Relaxed point defects in Hf26N35 (C2/m)

Each is one defect in a periodic cell, named by the atoms that it adds and removes. Nearby atoms may have rearranged, and its site needn't be the most stable one. Unless it was free, the lattice is the bulk crystal's, which may come from another functional.

One interstitial H atom (HHf52N70), relaxed in r2SCAN with the lattice free:
123
Lattice="0 -6.4136 -0.0001 8.6813 -4.8102 0.0018 -0.5537 -1.6032 29.0627" pbc="T T T"
N 2.004 -6.415 0.488
N 2.004 -3.208 0.488
Hf 3.279 -8.018 1.048
Hf 3.279 -4.811 1.049
N 4.913 -6.415 1.219
N 4.913 -3.208 1.219
Hf 6.402 -8.018 1.656
Hf 6.402 -4.812 1.655
N 7.894 -9.622 2.081
N 7.894 -6.415 2.08
Hf 0.843 -6.415 2.247
Hf 0.843 -3.208 2.247
N 2.122 -4.811 2.801
N 2.122 -1.604 2.801
N 6.132 -8.018 3.797
N 6.132 -4.812 3.797
Hf 7.407 -9.621 4.359
Hf 7.407 -6.415 4.36
N 0.359 -6.415 4.513
N 0.359 -3.208 4.513
Hf 1.853 -4.811 4.95
Hf 1.853 -1.605 4.95
N 3.342 -6.415 5.373
N 3.342 -3.208 5.374
Hf 4.974 -8.018 5.559
Hf 4.974 -4.812 5.559
N 6.25 -9.622 6.113
N 6.25 -6.415 6.114
N 1.573 -4.811 7.083
N 1.572 -1.605 7.083
Hf 2.845 -6.415 7.655
Hf 2.845 -3.208 7.655
N 4.478 -8.018 7.818
N 4.478 -4.811 7.819
Hf 5.967 -9.621 8.267
Hf 5.966 -6.415 8.27
N 7.45 -8.018 8.688
N 7.45 -4.811 8.688
Hf 0.416 -4.811 8.857
Hf 0.416 -1.604 8.857
N 1.686 -6.415 9.39
N 1.687 -3.207 9.39
N 5.685 -9.622 10.411
N 5.686 -6.414 10.417
Hf 6.972 -8.018 10.954
Hf 6.974 -4.811 10.956
N -0.071 -4.811 11.101
N -0.072 -1.604 11.104
Hf 1.41 -6.415 11.593
Hf 1.404 -3.208 11.591
N 2.963 -8.017 11.974
N 2.955 -4.812 11.983
Hf 4.521 -9.622 12.185
Hf 4.527 -6.414 12.202
N 5.839 -8.021 12.712
N 5.839 -4.809 12.713
N 1.204 -6.426 13.646
N 1.199 -3.196 13.644
Hf 2.339 -8.02 14.23
Hf 2.301 -4.809 14.237
N 4.083 -9.621 14.527
N 4.084 -6.414 14.545
Hf 5.768 -8.054 14.798
Hf 5.763 -4.774 14.799
H 7.939 -6.411 14.976
N 6.901 -9.622 15.397
N 7.003 -6.414 15.385
N 2.282 -8.029 16.342
N 2.287 -4.799 16.345
Hf 3.593 -6.415 16.826
Hf 3.589 -3.207 16.867
N 5.179 -7.992 17.065
N 5.178 -4.836 17.065
Hf 6.736 -9.621 17.457
Hf 6.676 -6.415 17.554
N 8.191 -11.227 17.949
N 8.189 -8.015 17.951
Hf 1.152 -8.015 18.099
Hf 1.163 -4.814 18.101
N 2.435 -6.415 18.639
N 2.444 -3.208 18.647
N 6.44 -9.623 19.662
N 6.443 -6.413 19.671
Hf 7.72 -11.216 20.212
Hf 7.719 -8.026 20.209
N 0.676 -8.019 20.371
N 0.672 -4.81 20.372
Hf 2.17 -6.417 20.786
Hf 2.163 -3.206 20.792
N 3.652 -8.017 21.236
N 3.652 -4.813 21.236
Hf 5.283 -9.622 21.403
Hf 5.285 -6.414 21.418
N 6.559 -11.223 21.974
N 6.558 -8.019 21.974
N 1.88 -6.415 22.943
N 1.881 -3.207 22.945
Hf 3.155 -8.018 23.503
Hf 3.154 -4.811 23.502
N 4.788 -9.621 23.684
N 4.789 -6.414 23.68
Hf 6.277 -11.223 24.113
Hf 6.278 -8.019 24.113
N 7.771 -9.621 24.544
N 7.771 -6.415 24.544
Hf 0.722 -6.415 24.7
Hf 0.722 -3.208 24.702
N 1.998 -8.018 25.261
N 1.998 -4.811 25.261
N 6.009 -11.225 26.258
N 6.009 -8.018 26.258
Hf 7.286 -9.621 26.815
Hf 7.286 -6.414 26.813
N 0.236 -6.415 26.977
N 0.237 -3.208 26.976
Hf 1.728 -8.018 27.406
Hf 1.728 -4.811 27.405
N 3.217 -9.621 27.839
N 3.217 -6.414 27.839
Hf 4.851 -8.018 28.012
Hf 4.851 -4.811 28.012
N 6.126 -9.621 28.571
N 6.126 -6.415 28.571
